Relaxed point defects in In8Al8S9Se7 (P-1)

Each is one defect in a periodic cell, named by the atoms that it adds and removes. Nearby atoms may have rearranged, and its site needn't be the most stable one. Unless it was free, the lattice is the bulk crystal's, which may come from another functional.

Al in place of one Se atom (Al33In32S36Se27, charge +5), loosely relaxed in r2SCAN+rVV10:
128
Lattice="-0.1579 14.8013 -0.0873 -1.7161 1.5521 15.3973 14.6124 7.4028 -0.0983" pbc="T T T"
Se 9.212 10.201 0.59
Se 9.06 13.697 0.584
Se 9.012 6.366 0.812
Se 1.757 10.202 1.032
Se 1.829 2.799 1.102
Se 1.878 6.499 1.131
Se 1.683 13.919 1.106
In 13.204 17.573 1.619
In 12.92 21.373 1.639
In 13.045 10.211 1.695
In 4.929 2.802 1.807
In 5.194 6.492 1.818
In 5.08 10.13 1.839
In 12.786 13.964 1.828
Al 8.672 15.823 1.971
In 5.116 13.933 2.056
Al 8.96 8.354 2.172
Al 9.062 11.961 2.238
Al 1.803 4.648 2.611
Al 1.792 8.375 2.57
Al 1.757 12.045 2.559
Al 1.646 15.788 2.565
Al 8.969 19.789 2.594
S 10.606 15.75 3.192
S 10.929 19.349 3.415
S 7.21 4.451 3.543
S 10.828 8.359 3.459
S 7.218 11.991 3.504
S 10.907 12.052 3.495
S 7.192 8.297 3.562
S 7.076 15.584 3.567
S 3.61 12.07 3.837
S 3.514 15.766 3.842
S -0.034 4.644 3.889
S 3.663 4.672 3.899
S -0.045 8.271 3.868
S 3.642 8.35 3.869
S -0.067 12.011 3.867
S -0.004 0.884 3.986
Al 10.757 17.47 4.672
Al 7.234 10.179 4.838
Al 10.855 10.201 4.781
Al 7.144 17.457 4.836
Al -0.008 10.138 5.13
Al 3.621 10.221 5.141
Al 0.039 2.794 5.182
Al 3.675 2.832 5.208
In 8.991 14.248 5.425
In 9.106 7.142 5.734
In 12.452 20.687 5.776
In 1.82 6.77 5.9
In 12.55 13.423 5.938
In 1.759 14.21 5.928
In 5.815 5.951 5.95
Se 12.567 17.588 6.249
S 5.533 10.356 6.315
In 5.678 13.315 6.28
Se 9.007 17.362 6.285
S 5.44 17.748 6.287
Se 9.062 10.054 6.366
Se 12.649 10.348 6.358
Se 1.868 2.708 6.745
Se 1.82 10.08 6.694
Se 0.019 6.059 8.729
Se 3.88 6.433 8.69
Se 10.906 13.789 8.743
Se 10.924 21.134 8.656
Se 0.083 13.567 8.813
S 7.438 6.02 8.95
Se 3.895 13.68 8.959
In 7.263 17.805 8.966
S 7.324 13.313 9.085
In -0.15 2.979 9.271
In 3.888 9.495 9.251
In -0.106 10.436 9.32
In 3.682 16.948 9.308
In 11.022 16.894 9.252
In 11.057 9.408 9.392
In 7.565 10.37 9.407
Al 1.962 6.192 10.123
Al 12.792 21.062 10.139
Al 12.807 13.66 10.167
Al 9.089 20.989 10.178
Al 5.636 6.15 10.278
Al 1.94 13.641 10.318
Al 9.154 13.585 10.335
Al 5.647 13.484 10.549
S 1.896 4.253 11.297
S 1.972 8.15 11.259
S 12.914 15.552 11.402
S 5.408 19.058 11.404
S 9.176 19.112 11.435
S 12.82 22.953 11.384
S 9.299 8.053 11.518
S 1.859 11.724 11.491
S 12.903 11.811 11.469
S 9.232 15.546 11.512
S 2.027 15.577 11.521
S 12.897 19.231 11.463
S 9.164 11.804 11.684
S 5.753 7.785 11.913
S 5.683 11.762 12.081
S 5.865 15.183 12.077
Al 3.642 4.323 12.655
Al 11.038 19.231 12.699
Al 3.621 8.003 12.757
Al 11.155 8.018 12.799
Al 11.095 11.813 12.809
Al 11.126 15.423 12.751
Al 3.565 11.674 12.896
Al 3.767 15.427 12.894
In 8.132 17.329 13.185
In -0.004 2.543 13.443
In 7.904 9.72 13.476
In 0.348 9.802 13.528
In -0.307 6.291 13.646
In -0.377 13.626 13.644
In 6.248 5.951 13.808
Se 3.419 6.131 14.225
Se 11.134 9.907 14.238
In 6.14 13.45 14.186
Se 10.817 17.335 14.161
Se 3.44 9.793 14.309
Se 11.311 13.654 14.317
Se 3.945 17.423 14.275
Se 11.134 21.018 14.253
Se 3.458 13.584 14.454
Al 6.304 18.271 14.981

Al in place of one Se atom (Al33In32S36Se27, charge -1), loosely relaxed in r2SCAN+rVV10:
128
Lattice="-0.1579 14.8013 -0.0873 -1.7161 1.5521 15.3973 14.6124 7.4028 -0.0983" pbc="T T T"
In 3.466 6.259 0.397
Al 0.88 6.468 0.761
Se 8.982 17.541 0.918
Se 9.094 10.155 0.954
Se 1.64 10.287 1.018
Se 1.698 2.644 1.122
Se 9.428 6.462 1.077
Se 1.888 13.883 1.094
Se 9.415 13.87 1.063
In 5.777 10.084 1.701
In 4.948 13.927 1.668
In 5.746 17.557 1.7
In 13.202 17.581 1.7
In 12.314 21.32 1.686
In 13.261 10.055 1.779
In 12.44 13.922 1.857
Al 1.742 8.317 2.38
Al 9.087 19.374 2.428
Al 1.778 4.641 2.454
Al 9.164 8.351 2.499
Al 9.179 11.973 2.486
Al 9.093 15.76 2.483
Al 1.781 12.049 2.574
Al 1.726 15.706 2.591
S 3.692 4.602 3.717
S 7.348 4.589 3.719
S 3.628 8.285 3.686
S 7.254 8.277 3.692
S 7.274 11.986 3.675
S 7.213 15.691 3.734
S -0.075 11.996 3.848
S 3.654 12.035 3.807
S 10.997 12.006 3.802
S 10.898 19.395 3.756
S -0.025 4.526 3.885
S -0.05 8.306 3.855
S 10.95 8.259 3.882
S 3.588 15.67 3.86
S 10.892 15.653 3.851
S 0.028 0.832 3.971
Al 3.661 10.12 4.995
Al 7.306 10.137 4.975
Al 7.235 17.582 4.984
Al 3.738 2.821 5.083
Al 0.035 10.146 5.143
Al 10.951 10.159 5.092
Al 10.891 17.564 5.056
Al 0.107 2.718 5.211
In 5.464 6.111 5.508
In 1.884 6.891 5.726
In 5.563 13.313 5.839
In 8.97 14.294 5.839
In 12.723 20.833 5.814
In 9.008 6.885 5.865
In 12.901 13.409 5.885
In 1.789 14.281 5.897
S 5.497 10.294 6.292
S 5.42 17.822 6.272
Se 12.767 17.72 6.5
Se 1.902 10.006 6.608
Se 9.077 10.053 6.562
Se 12.825 10.284 6.557
Se 9.029 17.442 6.555
Se 1.969 2.664 6.69
Se 10.805 21.037 8.549
Se 3.708 13.765 8.63
Se 3.774 6.381 8.691
Se -0.06 13.431 8.702
Se 10.915 13.754 8.651
Se 0.043 6.05 8.792
S 7.347 5.982 8.919
S 7.274 13.438 8.91
In 6.953 17.838 9.143
In 0.091 2.908 9.421
In 3.776 9.429 9.384
In 10.929 9.479 9.422
In 7.143 10.432 9.353
In 3.709 16.885 9.385
In 10.955 16.88 9.42
In -0.004 10.295 9.494
Al 12.655 20.995 10.042
Al 1.848 13.63 10.122
Al 12.772 13.561 10.144
Al 9.023 20.903 10.121
Al 1.943 6.239 10.217
Al 5.47 13.65 10.231
Al 9.108 13.564 10.199
Al 5.559 6.233 10.255
S 12.712 11.608 11.258
S 1.809 15.537 11.31
S 12.727 22.853 11.309
S 1.984 4.332 11.403
S 1.786 11.798 11.403
S 9.074 19.061 11.423
S 12.762 19.162 11.355
S 9.187 7.963 11.485
S 1.9 8.107 11.464
S 5.636 8.107 11.521
S 9.074 11.699 11.46
S 12.922 15.34 11.536
S 9.172 15.432 11.461
S 5.493 15.518 11.505
S 5.49 11.82 11.56
S 5.481 19.244 11.552
Al 11.072 7.926 12.729
Al 3.746 8.064 12.739
Al 10.966 11.67 12.667
Al 3.57 11.807 12.742
Al 11.022 15.326 12.742
Al 3.571 15.464 12.711
Al 10.94 19.135 12.673
Al 3.721 4.399 12.812
In 7.694 17.221 13.445
In 0.262 2.965 13.506
In 7.201 6.244 13.54
In -0.309 13.642 13.46
In 7.78 9.869 13.572
In 6.793 13.646 13.603
In -0.496 6.123 13.831
In -0.017 10.019 13.781
Se 10.924 17.25 14.142
Se 10.902 9.822 14.155
Se 3.565 9.919 14.214
Se 11.118 13.468 14.235
Se 3.396 17.337 14.164
Se 11.077 20.947 14.203
Se 3.839 6.275 14.341
Se 3.654 13.648 14.255

Al in place of one Se atom (Al33In32S36Se27, charge -3), loosely relaxed in r2SCAN+rVV10:
128
Lattice="-0.1579 14.8013 -0.0873 -1.7161 1.5521 15.3973 14.6124 7.4028 -0.0983" pbc="T T T"
Se 8.979 17.503 0.899
Se 1.696 2.762 0.962
Se 9.029 10.103 0.989
Se 1.642 10.161 0.973
Se 9.265 13.847 1.025
Se 1.838 13.868 0.995
Se 1.936 6.522 1.051
Se 9.292 6.454 1.084
In 5.045 6.565 1.656
In 5.915 10.059 1.726
In 12.933 10.168 1.74
In 5.748 17.52 1.661
In 13.147 17.539 1.673
In 12.241 21.325 1.703
In 5.053 13.86 1.773
In 12.282 14.065 1.77
Al 1.652 15.765 2.412
Al 9.051 19.34 2.402
Al 1.806 4.608 2.461
Al 1.802 8.378 2.532
Al 1.796 12.005 2.466
Al 9.143 11.969 2.477
Al 9.023 15.719 2.482
Al 9.14 8.301 2.579
S 7.225 11.908 3.642
S 7.074 15.643 3.594
S 7.321 4.463 3.714
S -0.056 4.602 3.73
S 3.678 4.69 3.688
S -0.065 11.995 3.725
S 11.002 11.963 3.724
S 3.519 15.72 3.674
S 10.894 19.403 3.684
S -0.02 0.882 3.813
S 3.655 8.347 3.821
S 7.238 8.273 3.771
S 10.989 8.271 3.834
S 3.624 12.076 3.757
S -0.023 8.293 3.852
S 10.791 15.679 3.886
Al 3.685 2.836 4.942
Al 0.058 2.772 5.05
Al 7.219 17.41 5.045
Al 7.345 10.121 5.053
Al 10.934 10.141 5.081
Al 0.092 10.19 5.072
Al 3.699 10.242 5.055
Al 10.826 17.62 5.111
In 5.861 6.177 5.663
In 1.884 14.377 5.824
In 12.854 20.914 5.8
In 1.925 6.944 5.917
In 5.933 13.4 5.873
In 12.787 13.368 5.868
In 8.829 14.66 6.089
In 8.968 20.294 6.086
S 5.3 17.744 6.169
S 5.531 10.365 6.351
Se 12.844 17.831 6.389
Se 1.915 2.71 6.495
Se 12.85 10.331 6.482
Se 1.906 10.084 6.603
Se 9.118 10.181 6.596
Al 9.016 17.404 6.901
Se 10.797 21.215 8.546
Se 10.901 13.581 8.623
In 7.04 18.024 8.635
Se -0.095 13.614 8.724
Se 3.623 13.582 8.65
Se 3.689 5.994 8.754
Se -0.023 6.201 8.797
S 7.273 6.116 8.935
S 7.218 13.392 8.878
In 10.804 16.693 8.923
In 7.18 10.316 9.236
In 11.147 9.601 9.371
In -0.776 9.768 9.456
In 3.483 10.008 9.514
In 4.25 17.479 9.451
In 1.157 2.494 9.584
Al 9.058 13.55 10.144
Al 8.984 21.005 10.099
Al 12.642 21.029 10.056
Al 1.852 6.197 10.248
Al 1.789 13.549 10.155
Al 12.737 13.511 10.166
Al 5.411 13.627 10.191
Al 5.473 6.214 10.284
S 9.159 15.518 11.223
S 9.026 19.092 11.269
S 1.907 8.102 11.441
S 9.154 8.077 11.427
S 1.832 11.678 11.422
S 9.076 11.719 11.44
S 5.462 15.505 11.444
S 12.749 19.193 11.365
S 12.701 22.862 11.381
S 5.57 8.088 11.514
S 12.795 11.688 11.476
S 5.492 11.797 11.532
S 12.864 15.315 11.54
S 1.703 15.308 11.57
S 5.345 19.212 11.592
S 1.737 4.476 11.719
Al 10.908 15.389 12.649
Al 10.849 19.158 12.572
Al 10.99 7.98 12.722
Al 10.928 11.764 12.718
Al 3.616 15.423 12.733
Al 3.709 8.038 12.769
Al 3.623 11.817 12.779
Al 3.631 4.439 12.917
In 7.64 17.297 13.246
In 0.377 9.863 13.432
In 7.734 9.859 13.498
In -0.551 13.586 13.497
In 6.894 13.661 13.549
In 0.378 2.428 13.639
In -0.459 6.169 13.607
In 6.965 6.265 13.607
Se 10.762 17.296 14.046
Se 10.925 20.955 14.15
Se 3.49 9.92 14.201
Se 10.814 9.868 14.164
Se 10.914 13.603 14.229
Se 3.371 17.293 14.188
Se 3.808 13.63 14.302
Se 3.834 6.293 14.396

Al in place of one Se atom (Al33In32S36Se27, charge +2, atomic moments summing to 0.5 μB), loosely relaxed in r2SCAN+rVV10:
128
Lattice="-0.1579 14.8013 -0.0873 -1.7161 1.5521 15.3973 14.6124 7.4028 -0.0983" pbc="T T T"
Se 8.972 10.162 0.92
Se 1.839 2.77 0.961
Se 9.254 6.221 1.044
Se 1.616 10.177 1.025
Se 1.959 13.873 1.036
Se 9.174 14.141 1.04
Se 1.997 6.51 1.107
In 5.907 10.14 1.635
In 12.213 21.177 1.645
In 13.231 10.12 1.655
In 5.041 13.733 1.724
In 12.307 14.061 1.66
In 13.216 17.547 1.712
In 5.125 6.7 1.777
In 5.42 17.58 2.269
Al 9.106 8.244 2.395
Al 9.106 12.1 2.382
Al 1.783 15.784 2.431
Al 9.02 16.161 2.45
Al 9.017 19.037 2.415
Al 1.904 4.584 2.491
Al 1.778 12.028 2.526
Al 1.786 8.37 2.568
S 7.236 12.003 3.632
S 10.966 12.038 3.631
S 3.819 4.554 3.733
S 7.258 8.267 3.701
S 10.934 8.261 3.717
S 3.683 15.831 3.713
S 7.13 15.791 3.71
S 0.118 0.86 3.832
S 7.285 4.531 3.761
S 0.07 4.59 3.778
S 3.646 8.32 3.844
S -0.073 11.998 3.816
S 3.612 12.083 3.822
S 10.809 15.733 3.826
S 10.803 19.422 3.782
S -0.062 8.306 3.868
Al 10.932 10.181 4.909
Al 7.318 10.159 4.954
Al 0.127 2.743 5.07
Al 0.033 10.17 5.144
Al 3.694 10.213 5.072
Al 7.212 17.574 5.1
Al 10.878 17.597 5.081
Al 3.735 2.817 5.201
In 9.043 14.325 5.749
In 9.122 6.918 5.76
In 12.801 13.394 5.76
In 12.729 20.847 5.781
In 1.827 6.936 5.887
In 5.671 13.361 5.943
In 1.754 14.194 5.86
In 5.698 6.058 6.012
S 5.548 10.371 6.326
Se 12.816 10.309 6.364
S 5.401 17.811 6.403
Se 9.137 10.073 6.471
Se 12.773 17.769 6.509
Se 1.891 10.046 6.638
Se 9.034 17.432 6.611
Se 1.902 2.67 6.667
Se 10.905 13.705 8.622
Se 10.846 21.114 8.554
Se 3.744 6.358 8.684
Se 3.665 13.668 8.695
Se -0.015 6.093 8.765
Se -0.028 13.453 8.781
S 7.338 5.976 8.867
S 7.269 13.364 8.866
In -0.102 2.982 9.27
In 7.225 10.392 9.305
In 7.101 17.713 9.272
In 3.821 9.443 9.428
In 10.988 9.469 9.355
In -0.019 10.336 9.431
In 3.671 16.794 9.357
In 10.956 16.84 9.36
Al 12.732 13.628 10.148
Al 9.012 20.97 10.062
Al 12.668 21.004 10.09
Al 1.89 6.18 10.188
Al 5.559 6.175 10.219
Al 1.849 13.597 10.245
Al 5.49 13.572 10.218
Al 9.094 13.554 10.165
S 1.8 4.278 11.387
S 9.17 8.022 11.445
S 9.102 15.453 11.397
S 12.811 15.486 11.428
S 5.385 19.132 11.431
S 8.983 19.153 11.408
S 12.743 19.17 11.407
S 12.719 22.885 11.351
S 1.986 8.036 11.472
S 1.823 11.743 11.519
S 9.117 11.715 11.467
S 12.831 11.788 11.47
S 1.869 15.496 11.479
S 5.562 15.461 11.47
S 5.707 7.963 11.597
S 5.567 11.756 11.565
Al 3.606 4.334 12.647
Al 11.027 7.98 12.732
Al 10.965 11.759 12.736
Al 10.946 15.39 12.699
Al 10.871 19.162 12.651
Al 3.817 7.951 12.792
Al 3.676 11.745 12.779
Al 3.725 15.373 12.755
In 0.101 2.401 13.38
In 7.336 5.946 13.428
In 7.721 9.833 13.55
In 7.688 17.132 13.525
In -0.436 6.27 13.619
In 0.466 9.782 13.558
In -0.423 13.526 13.566
In 6.998 13.59 13.554
Se 10.74 17.291 14.117
Se 3.587 9.837 14.218
Se 10.916 9.865 14.178
Se 3.533 17.351 14.174
Se 10.978 20.976 14.186
Se 3.616 6.072 14.321
Se 3.797 13.583 14.306
Se 11.09 13.597 14.262
Al 5.079 19.142 15.232

Al in place of one Se atom (Al33In32S36Se27, charge -2, atomic moments summing to 0.4 μB), loosely relaxed in r2SCAN+rVV10:
128
Lattice="-0.1579 14.8013 -0.0873 -1.7161 1.5521 15.3973 14.6124 7.4028 -0.0983" pbc="T T T"
Se 8.976 17.52 0.898
Se 1.712 2.753 0.968
Se 1.949 6.518 1.046
Se 9.023 10.105 1.005
Se 1.671 10.165 0.986
Se 1.885 13.866 1.018
Se 9.249 13.854 1.041
Se 9.324 6.467 1.095
In 5.073 6.601 1.643
In 5.73 17.527 1.648
In 13.2 17.542 1.631
In 12.973 10.151 1.731
In 12.303 14.014 1.733
In 12.239 21.332 1.71
In 5.949 10.074 1.752
In 5.066 13.868 1.755
Al 1.675 15.764 2.429
Al 9.05 19.348 2.398
Al 1.811 4.607 2.456
Al 1.814 8.367 2.533
Al 1.817 12.005 2.49
Al 9.146 11.972 2.492
Al 9.03 15.741 2.476
Al 9.139 8.31 2.603
S -0.049 4.6 3.722
S 7.314 4.554 3.71
S 3.692 4.665 3.677
S -0.052 11.993 3.736
S 7.248 11.955 3.693
S 11.013 11.965 3.726
S 3.533 15.707 3.707
S 7.117 15.694 3.664
S 10.859 19.378 3.744
S -0.007 0.881 3.82
S -0.023 8.291 3.836
S 3.662 8.325 3.83
S 7.25 8.28 3.818
S 3.644 12.067 3.787
S 10.979 8.257 3.875
S 10.812 15.638 3.868
Al 3.671 2.827 4.956
Al 7.205 17.529 5.034
Al 0.058 2.776 5.051
Al 7.356 10.144 5.072
Al 10.939 10.15 5.09
Al 0.096 10.179 5.069
Al 3.7 10.216 5.064
Al 10.867 17.544 5.112
In 5.564 6.114 5.715
In 1.824 14.41 5.835
In 12.895 20.889 5.82
In 1.842 6.951 5.928
In 5.744 13.355 5.919
In 12.801 13.361 5.887
In 8.993 20.333 5.945
In 8.87 14.768 6.001
S 5.291 17.799 6.176
S 5.526 10.381 6.363
Se 12.855 17.79 6.403
Se 1.906 2.714 6.514
Se 12.858 10.335 6.489
Se 1.902 10.047 6.61
Se 9.129 10.242 6.614
Al 9.018 17.489 6.91
Se 10.822 21.132 8.532
Se 10.905 13.691 8.588
Se 3.686 5.971 8.74
Se -0.087 13.598 8.719
Se 3.627 13.568 8.651
In 6.97 17.884 8.681
Se -0.017 6.221 8.789
S 7.223 13.419 8.847
S 7.277 5.993 8.901
In 10.762 16.933 9.113
In 7.22 10.317 9.259
In 11.146 9.562 9.352
In -0.702 9.784 9.472
In 3.54 10.069 9.493
In 4.134 17.455 9.453
In 0.991 2.482 9.594
Al 12.722 13.54 10.137
Al 9.071 13.569 10.107
Al 8.99 20.95 10.063
Al 12.653 21.014 10.061
Al 1.856 6.197 10.242
Al 1.788 13.545 10.159
Al 5.429 13.63 10.184
Al 5.483 6.179 10.258
S 9.143 15.511 11.245
S 9.069 19.041 11.246
S 9.146 8.032 11.383
S 1.912 8.105 11.425
S 1.839 11.678 11.425
S 9.085 11.719 11.385
S 12.791 11.702 11.43
S 5.45 15.5 11.448
S 12.781 19.198 11.399
S 12.695 22.859 11.365
S 5.585 8.06 11.479
S 5.499 11.801 11.526
S 12.855 15.333 11.525
S 1.707 15.316 11.554
S 5.339 19.18 11.573
S 1.735 4.465 11.698
Al 10.868 19.143 12.591
Al 3.724 8.032 12.741
Al 10.977 7.966 12.694
Al 10.927 11.757 12.677
Al 3.609 15.419 12.741
Al 10.909 15.385 12.657
Al 3.631 11.812 12.781
Al 3.627 4.432 12.903
In 7.628 17.298 13.251
In 0.406 9.831 13.467
In 7.738 9.86 13.483
In -0.539 13.602 13.501
In -0.461 6.157 13.577
In 6.958 6.271 13.582
In 6.897 13.665 13.553
In 0.376 2.421 13.661
Se 10.8 9.861 14.125
Se 10.768 17.282 14.068
Se 10.908 20.957 14.142
Se 3.527 9.905 14.192
Se 10.921 13.581 14.211
Se 3.357 17.297 14.19
Se 3.799 13.625 14.305
Se 3.841 6.289 14.379

Al in place of one In atom (Al33In31S36Se28, charge +2), relaxed in r2SCAN+rVV10:
128
Lattice="-0.1579 14.8013 -0.0873 -1.7161 1.5521 15.3973 14.6124 7.4028 -0.0983" pbc="T T T"
Se 1.915 10.416 0.694
Se 1.997 14.158 0.923
Se 8.754 17.522 0.881
Se 1.877 6.51 0.952
Se 8.938 10.145 0.995
Se 9.043 13.818 1.039
Se 1.671 2.917 1.088
Se 9.169 6.498 1.055
Al 14.21 18.166 1.213
In 5.86 10.15 1.612
In 12.194 13.716 1.648
In 5.677 17.603 1.613
In 5.054 6.578 1.743
In 13.203 10.246 1.71
In 5.196 14.086 1.734
In 12.229 6.778 1.796
Al 1.717 8.489 2.192
Al 1.979 12.288 2.307
Al 8.918 15.731 2.444
Al 8.942 19.381 2.372
Al 8.984 8.345 2.54
Al 9.011 11.967 2.53
Al 1.707 15.913 2.523
Al 1.808 4.753 2.575
S 14.11 16.305 2.666
S -0.17 12.196 3.128
S 3.395 8.379 3.647
S 10.824 19.4 3.57
S 7.235 4.574 3.724
S 7.114 11.943 3.721
S 3.622 12.189 3.748
S 10.746 15.632 3.736
S 7.12 8.239 3.802
S 7.08 15.676 3.761
S 3.528 15.827 3.848
S -0.004 1.014 3.889
S -0.019 4.791 3.897
S 3.642 4.807 3.895
S 10.786 8.288 3.907
S 10.815 12.039 3.855
Al -0.221 10.363 4.579
Al 3.516 10.258 4.902
Al 10.732 17.571 4.859
Al 7.154 17.568 4.993
Al 3.71 2.921 5.14
Al 7.14 10.121 5.054
Al 10.806 10.195 5.112
Al 0.033 2.893 5.15
In 8.932 14.373 5.812
In 1.95 6.575 5.85
In 8.988 7.005 5.929
In 12.614 13.468 5.923
In 1.708 14.508 5.881
In 12.273 20.872 5.895
In 5.603 13.362 5.971
In 5.858 5.953 6.061
Se 12.708 17.813 6.14
Se 1.519 10.138 6.159
S 5.28 10.308 6.299
S 5.382 17.84 6.354
Se 12.739 10.398 6.495
Se 8.997 17.481 6.492
Se 8.951 10.005 6.623
Se 1.878 2.819 6.681
Se 10.91 13.623 8.638
Se 3.695 13.707 8.601
Se 0.028 5.915 8.743
Se 3.839 6.265 8.685
Se -0.122 13.436 8.783
Se 10.873 20.928 8.818
S 7.289 13.32 8.911
In -0.072 10.379 9.009
S 7.49 5.957 9.109
In 7.09 10.367 9.314
In -0.032 2.821 9.393
In 3.767 9.356 9.386
In 10.97 16.745 9.445
In 3.746 16.95 9.374
In 7.238 17.759 9.395
In 11.021 9.266 9.67
Al 1.942 6.115 10.149
Al 12.769 13.489 10.116
Al 1.86 13.576 10.093
Al 9.121 13.434 10.214
Al 5.468 13.587 10.2
Al 5.609 6.164 10.306
Al 12.718 20.878 10.303
Al 9.106 20.813 10.404
S 1.914 8.029 11.339
S 1.849 15.47 11.335
S 1.967 4.244 11.38
S 9.174 11.541 11.444
S 12.864 11.635 11.41
S 1.793 11.755 11.42
S 9.177 15.328 11.448
S 12.846 15.36 11.389
S 5.58 8.073 11.512
S 5.509 11.757 11.526
S 5.543 15.456 11.468
S 5.496 19.131 11.531
S 12.867 19.078 11.647
S 12.806 22.725 11.618
S 9.168 18.962 11.677
S 9.356 7.788 11.877
Al 3.687 7.981 12.746
Al 11.028 11.591 12.715
Al 3.621 11.737 12.733
Al 11.03 15.245 12.733
Al 3.658 15.406 12.697
Al 3.728 4.337 12.774
Al 11.039 18.945 12.923
Al 11.237 7.808 13.121
In 0.289 9.67 13.247
In 0.309 13.706 13.323
In 0.491 2.619 13.541
In 7.723 9.811 13.539
In -0.337 6.077 13.557
In 6.885 13.575 13.564
In 7.697 17.13 13.568
In 6.886 6.182 13.713
Se 3.433 17.271 14.142
Se 3.481 9.864 14.172
Se 11.18 13.415 14.224
Se 3.668 13.591 14.245
Se 3.723 6.172 14.286
Se 11.021 9.815 14.332
Se 10.962 17.041 14.305
Se 11.071 20.642 14.749

Al in place of one In atom (Al33In31S36Se28, charge +1, atomic moments summing to 0.4 μB), relaxed in r2SCAN+rVV10:
128
Lattice="-0.1579 14.8013 -0.0873 -1.7161 1.5521 15.3973 14.6124 7.4028 -0.0983" pbc="T T T"
Se 8.839 17.552 0.891
Se 1.731 2.788 1.049
Se 8.985 10.139 0.957
Se 1.638 10.189 0.975
Se 9.145 13.853 1.012
Se 1.975 6.472 1.08
Se 9.259 6.466 1.062
Se 1.872 13.929 1.054
In 12.186 21.313 1.536
In 5.894 10.096 1.623
In 12.237 13.851 1.582
In 5.754 17.546 1.605
In 13.206 10.128 1.688
In 5.057 13.948 1.749
In 5.14 6.428 1.788
Al 13.979 17.568 1.932
Al 8.987 15.753 2.437
Al 9.008 19.377 2.418
Al 1.869 8.321 2.517
Al 9.093 8.344 2.512
Al 9.069 11.975 2.475
Al 1.845 12.08 2.496
Al 1.7 15.801 2.521
Al 1.837 4.613 2.568
S -0.171 8.418 3.58
S -0.162 11.898 3.586
S 7.282 4.573 3.742
S 7.175 11.963 3.681
S 7.122 15.676 3.713
S 10.817 15.654 3.745
S 10.857 19.403 3.681
S -0.035 4.627 3.82
S 7.21 8.271 3.758
S 10.905 12.01 3.763
S 3.6 12.075 3.832
S 3.538 15.735 3.829
S -0.011 0.905 3.874
S 3.653 4.704 3.898
S 3.629 8.299 3.866
S 10.903 8.255 3.856
Al 10.808 17.554 4.942
Al 7.242 10.147 5.022
Al 10.885 10.167 5.042
Al 7.177 17.545 4.982
Al 0.065 2.784 5.127
Al 3.727 2.826 5.137
Al -0.024 10.147 5.098
Al 3.631 10.203 5.079
In 12.709 13.414 5.832
In 8.972 14.344 5.79
In 12.572 20.846 5.828
In 1.91 6.648 5.933
In 9.026 6.959 5.86
In 1.717 14.399 5.88
In 5.785 5.947 6.01
In 5.636 13.38 5.966
S 5.402 17.777 6.34
S 5.459 10.361 6.371
Se 12.699 17.712 6.392
Se 12.783 10.35 6.468
Se 9.004 17.43 6.504
Se 1.787 10.045 6.582
Se 9.052 10.039 6.569
Se 1.892 2.694 6.67
Se 3.657 13.718 8.617
Se 10.887 13.726 8.607
Se 10.815 21.096 8.565
Se 3.73 6.284 8.652
Se -0.094 13.442 8.719
Se -0.012 6.02 8.754
S 7.352 5.959 8.912
S 7.257 13.409 8.867
In 7.2 10.406 9.346
In -0.038 2.905 9.436
In 3.771 9.469 9.402
In 10.976 9.476 9.424
In -0.117 10.343 9.366
In 3.689 16.876 9.371
In 10.915 16.876 9.378
In 7.147 17.75 9.352
Al 1.816 13.583 10.133
Al 12.725 13.613 10.115
Al 9.014 20.95 10.13
Al 12.648 21.014 10.085
Al 1.886 6.167 10.175
Al 5.541 6.183 10.216
Al 5.451 13.608 10.187
Al 9.084 13.582 10.165
S 1.81 15.482 11.349
S 9.206 8.039 11.442
S 1.898 8.078 11.371
S 1.792 11.73 11.403
S 9.119 11.724 11.431
S 12.834 11.782 11.436
S 9.132 15.467 11.405
S 12.817 15.479 11.392
S 9.074 19.117 11.431
S 12.773 19.194 11.42
S 12.73 22.882 11.352
S 1.881 4.322 11.454
S 5.576 8.068 11.458
S 5.493 11.77 11.5
S 5.498 15.47 11.465
S 5.435 19.163 11.461
Al 3.707 7.996 12.727
Al 3.608 11.756 12.727
Al 10.969 11.757 12.7
Al 3.614 15.391 12.708
Al 10.977 15.414 12.709
Al 10.922 19.171 12.713
Al 3.703 4.36 12.768
Al 11.048 7.977 12.753
In 0.387 9.767 13.381
In -0.421 13.678 13.437
In 7.741 9.851 13.488
In 6.868 13.608 13.538
In 7.701 17.261 13.497
In 0.5 2.468 13.551
In -0.388 6.182 13.554
In 6.962 6.221 13.575
Se 3.405 17.283 14.135
Se 3.487 9.871 14.168
Se 10.864 9.884 14.162
Se 11.126 13.583 14.223
Se 10.836 17.291 14.172
Se 11.072 20.997 14.236
Se 3.804 6.198 14.275
Se 3.702 13.585 14.252
